Relaxed structures: Fm-3m TiN(100) on P-3m1 CaCd2P2(0001)

9 cells of TiN(100) on 5 of CaCd2P2(0001), with [001] along [11-20]; the film is strained by +1.1% and −2.8% in the plane and +0.5% along its normal. The learned potential PET-MAD placed the film on the substrate, for up to three pairs of terminations. DFT then relaxed up to 6 Å on each side of the interface, with the rest of the substrate held and the rest of the film rigid, and the same atoms of each slab alone.

The interface (20 Ca, 40 Cd, 54 N, 40 P and 54 Ti atoms), relaxed in r2SCAN+rVV10:
208
Lattice="4.2774 0 0 -2.1387 18.5216 0 0 0 53.76" pbc="T T F"
Cd 2.136 1.237 7.363
Cd -0.003 4.941 7.363
Cd 2.136 8.646 7.363
Cd -0.003 12.35 7.363
Cd 2.136 16.054 7.363
P -0.004 2.472 7.902
P 2.135 6.176 7.902
P -0.004 9.88 7.902
P 2.135 13.584 7.902
P -0.004 17.289 7.902
Ca 0 0.002 9.685
Ca 2.139 3.706 9.685
Ca 0 7.411 9.685
Ca 2.139 11.115 9.685
Ca 0 14.819 9.685
P 2.139 1.235 11.344
P 0 4.939 11.344
P 2.139 8.644 11.344
P 0 12.348 11.344
P 2.139 16.052 11.344
Cd 0 2.47 12.18
Cd 2.139 6.174 12.18
Cd 0 9.878 12.18
Cd 2.139 13.583 12.18
Cd 0 17.287 12.18
Cd 2.139 1.235 14.112
Cd 0 4.939 14.112
Cd 2.139 8.643 14.112
Cd 0 12.348 14.112
Cd 2.139 16.052 14.112
P 0 2.47 14.971
P 2.139 6.174 14.971
P 0 9.878 14.971
P 2.139 13.583 14.971
P 0 17.287 14.971
Ca 0 0 16.651
Ca 2.139 3.704 16.651
Ca 0 7.409 16.651
Ca 2.139 11.113 16.651
Ca 0 14.817 16.651
P 2.139 1.235 18.332
P 0 4.939 18.332
P 2.139 8.643 18.332
P 0 12.348 18.332
P 2.139 16.052 18.332
Cd 0 2.47 19.191
Cd 2.139 6.174 19.191
Cd 0 9.878 19.191
Cd 2.139 13.583 19.191
Cd 0 17.287 19.191
Cd 2.139 1.235 21.122
Cd 0 4.939 21.122
Cd 2.139 8.643 21.122
Cd 0 12.348 21.122
Cd 2.139 16.052 21.122
P 0 2.47 21.982
P 2.139 6.174 21.982
P 0 9.878 21.982
P 2.139 13.583 21.982
P 0 17.287 21.982
Ca 0 0 23.662
Ca 2.139 3.704 23.662
Ca 0 7.409 23.662
Ca 2.139 11.113 23.662
Ca 0 14.817 23.662
P 2.139 1.235 25.343
P 0 4.939 25.343
P 2.139 8.643 25.343
P 0 12.348 25.343
P 2.139 16.052 25.343
Cd 0 2.47 26.202
Cd 2.139 6.174 26.202
Cd 0 9.878 26.202
Cd 2.139 13.583 26.202
Cd 0 17.287 26.202
Cd 2.139 1.235 28.133
Cd 0 4.939 28.133
Cd 2.139 8.643 28.133
Cd 0 12.348 28.133
Cd 2.139 16.052 28.133
P 0 2.469 28.974
P 2.139 6.168 28.977
P 0 9.874 28.998
P 2.139 13.583 28.976
P 0 17.281 29.008
Ca 0 0.038 30.644
Ca 2.138 11.142 30.643
Ca 2.139 3.699 30.655
Ca 0 7.369 30.656
Ca 0 14.778 30.678
P 2.138 1.269 32.362
P 0.001 4.937 32.398
P 2.137 8.567 32.448
P 0.001 12.369 32.359
P 2.139 15.993 32.532
Cd -0.002 9.883 32.918
Cd 0 17.295 32.901
Cd -0.001 2.501 33.124
Cd 2.139 6.079 33.12
Cd 2.139 13.511 33.191
N 0.007 3.149 35.626
N 2.145 5.245 35.626
N 2.146 13.458 35.623
Ti 0.006 5.25 35.741
N 0.007 7.311 35.708
N 0.007 11.397 35.734
N 0.007 15.531 35.694
Ti 2.145 15.582 35.735
N 2.145 17.603 35.728
N 2.145 1.114 35.778
Ti 2.146 3.148 35.828
Ti 2.145 7.363 35.828
N 2.146 9.37 35.772
Ti 0.007 13.451 35.803
Ti 0.007 1.082 35.875
Ti 0.007 9.342 35.887
Ti 2.146 11.378 35.86
Ti 0.007 17.603 35.885
N 2.146 3.183 37.816
N 0.007 5.237 37.79
Ti 2.146 5.241 37.827
N 2.145 7.292 37.831
N 2.146 11.418 37.841
N 0.007 13.471 37.81
Ti 2.145 13.488 37.846
N 2.146 15.525 37.797
N 0.007 17.582 37.849
N 0.007 1.122 37.853
Ti 2.146 1.127 37.901
Ti 0.006 3.197 37.853
Ti 0.007 7.272 37.87
N 0.007 9.352 37.857
Ti 2.146 9.353 37.909
Ti 0.007 11.419 37.882
Ti 0.007 15.517 37.852
Ti 2.146 17.565 37.897
Ti 0.008 1.123 39.948
Ti 2.147 3.183 39.927
Ti 0.007 5.235 39.916
Ti 2.147 7.294 39.936
Ti 2.146 11.415 39.942
Ti 0.007 13.472 39.928
Ti 2.146 15.525 39.924
Ti 0.008 17.584 39.949
N 2.146 1.123 40.004
N 0.008 3.181 39.974
N 2.146 5.238 39.968
N 0.008 7.294 39.987
Ti 0.008 9.352 39.955
N 2.146 9.354 40.007
N 0.007 11.413 39.994
N 2.146 13.471 39.971
N 0.007 15.527 39.981
N 2.147 17.585 39.999
N 0.009 1.122 42.063
Ti 2.146 1.123 42.094
Ti 0.007 3.181 42.094
N 2.148 3.18 42.063
N 0.009 5.238 42.063
Ti 2.146 5.239 42.094
Ti 0.007 7.297 42.094
N 2.148 7.296 42.063
N 0.009 9.354 42.063
Ti 2.146 9.355 42.094
Ti 0.007 11.413 42.094
N 2.148 11.412 42.063
N 0.009 13.47 42.063
Ti 2.146 13.471 42.094
Ti 0.007 15.529 42.094
N 2.148 15.528 42.063
N 0.009 17.586 42.063
Ti 2.146 17.587 42.094
Ti 0.008 1.121 44.18
N 2.148 1.12 44.201
N 0.009 3.178 44.201
Ti 2.147 3.178 44.18
Ti 0.008 5.236 44.18
N 2.148 5.236 44.201
N 0.009 7.294 44.201
Ti 2.147 7.294 44.18
Ti 0.008 9.352 44.18
N 2.148 9.352 44.201
N 0.009 11.41 44.201
Ti 2.147 11.41 44.18
Ti 0.008 13.468 44.18
N 2.148 13.468 44.201
N 0.009 15.526 44.201
Ti 2.147 15.526 44.18
Ti 0.008 17.584 44.18
N 2.148 17.584 44.201
Ti 2.149 1.12 46.19
Ti 0.01 3.178 46.19
Ti 2.149 5.236 46.19
Ti 0.01 7.294 46.19
Ti 2.149 9.352 46.19
Ti 0.01 11.41 46.19
Ti 2.149 13.468 46.19
Ti 0.01 15.526 46.19
Ti 2.149 17.584 46.19
N 0.011 1.122 46.384
N 2.15 3.18 46.384
N 0.011 5.238 46.384
N 2.15 7.296 46.384
N 0.011 9.354 46.384
N 2.15 11.412 46.384
N 0.011 13.47 46.384
N 2.15 15.528 46.384
N 0.011 17.586 46.384

The strained slab of Fm-3m TiN(100) alone (54 N and 54 Ti atoms), relaxed in r2SCAN+rVV10:
108
Lattice="4.2774 0 0 -2.1387 18.5216 0 0 0 24" pbc="T T F"
N 2.146 1.124 6.657
N 0.008 3.182 6.657
N 2.146 5.24 6.657
N 0.008 7.298 6.657
N 2.146 9.355 6.657
N 0.008 11.413 6.657
N 2.147 13.471 6.657
N 0.008 15.529 6.657
N 2.146 17.587 6.657
Ti 0.008 1.124 6.835
Ti 2.146 3.182 6.835
Ti 0.008 5.24 6.835
Ti 2.146 7.298 6.835
Ti 0.008 9.356 6.835
Ti 2.146 11.414 6.835
Ti 0.008 13.471 6.835
Ti 2.146 15.529 6.835
Ti 0.008 17.587 6.835
N 0.008 1.124 8.814
N 2.146 3.182 8.814
N 0.008 5.24 8.814
N 2.147 7.298 8.814
N 0.008 9.356 8.814
N 2.147 11.414 8.814
N 0.008 13.472 8.814
N 2.147 15.529 8.814
N 0.008 17.587 8.814
Ti 2.147 1.124 8.864
Ti 0.007 3.182 8.864
Ti 2.147 5.24 8.864
Ti 0.008 7.298 8.864
Ti 2.147 9.355 8.864
Ti 0.008 11.414 8.864
Ti 2.147 13.472 8.864
Ti 0.008 15.53 8.864
Ti 2.147 17.587 8.864
Ti 0.009 1.124 10.913
Ti 2.146 3.182 10.913
Ti 0.008 5.239 10.913
Ti 2.146 7.298 10.913
Ti 0.008 9.356 10.913
Ti 2.147 11.414 10.913
Ti 0.008 13.471 10.914
Ti 2.147 15.53 10.913
Ti 0.008 17.587 10.913
N 2.147 1.124 10.975
N 0.007 3.182 10.975
N 2.147 5.24 10.975
N 0.007 7.298 10.975
N 2.147 9.356 10.975
N 0.008 11.414 10.975
N 2.146 13.472 10.975
N 0.008 15.53 10.975
N 2.146 17.587 10.975
N 0.009 1.124 13.048
N 2.148 3.182 13.048
N 0.009 5.24 13.048
N 2.148 7.298 13.048
N 0.009 9.355 13.048
N 2.148 11.413 13.048
N 0.009 13.471 13.048
N 2.148 15.529 13.048
N 0.009 17.587 13.048
Ti 2.146 1.125 13.079
Ti 0.007 3.183 13.079
Ti 2.146 5.24 13.079
Ti 0.007 7.299 13.079
Ti 2.146 9.356 13.079
Ti 0.007 11.414 13.079
Ti 2.146 13.472 13.079
Ti 0.007 15.53 13.079
Ti 2.146 17.588 13.079
Ti 0.008 1.122 15.165
N 2.148 1.122 15.186
N 0.01 3.18 15.186
Ti 2.147 3.18 15.165
Ti 0.008 5.238 15.165
N 2.148 5.238 15.186
N 0.01 7.296 15.186
Ti 2.147 7.296 15.165
Ti 0.008 9.354 15.165
N 2.148 9.354 15.186
N 0.01 11.412 15.186
Ti 2.147 11.412 15.165
Ti 0.008 13.47 15.165
N 2.148 13.47 15.186
N 0.01 15.528 15.186
Ti 2.147 15.528 15.165
Ti 0.008 17.586 15.165
N 2.148 17.586 15.186
Ti 2.149 1.122 17.174
Ti 0.011 3.18 17.174
Ti 2.149 5.238 17.174
Ti 0.011 7.296 17.174
Ti 2.149 9.354 17.174
Ti 0.011 11.412 17.174
Ti 2.149 13.47 17.174
Ti 0.011 15.528 17.174
Ti 2.149 17.585 17.174
N 0.012 1.124 17.369
N 2.15 3.182 17.369
N 0.012 5.24 17.369
N 2.15 7.298 17.369
N 0.012 9.355 17.369
N 2.15 11.414 17.369
N 0.012 13.471 17.369
N 2.15 15.529 17.369
N 0.012 17.587 17.369
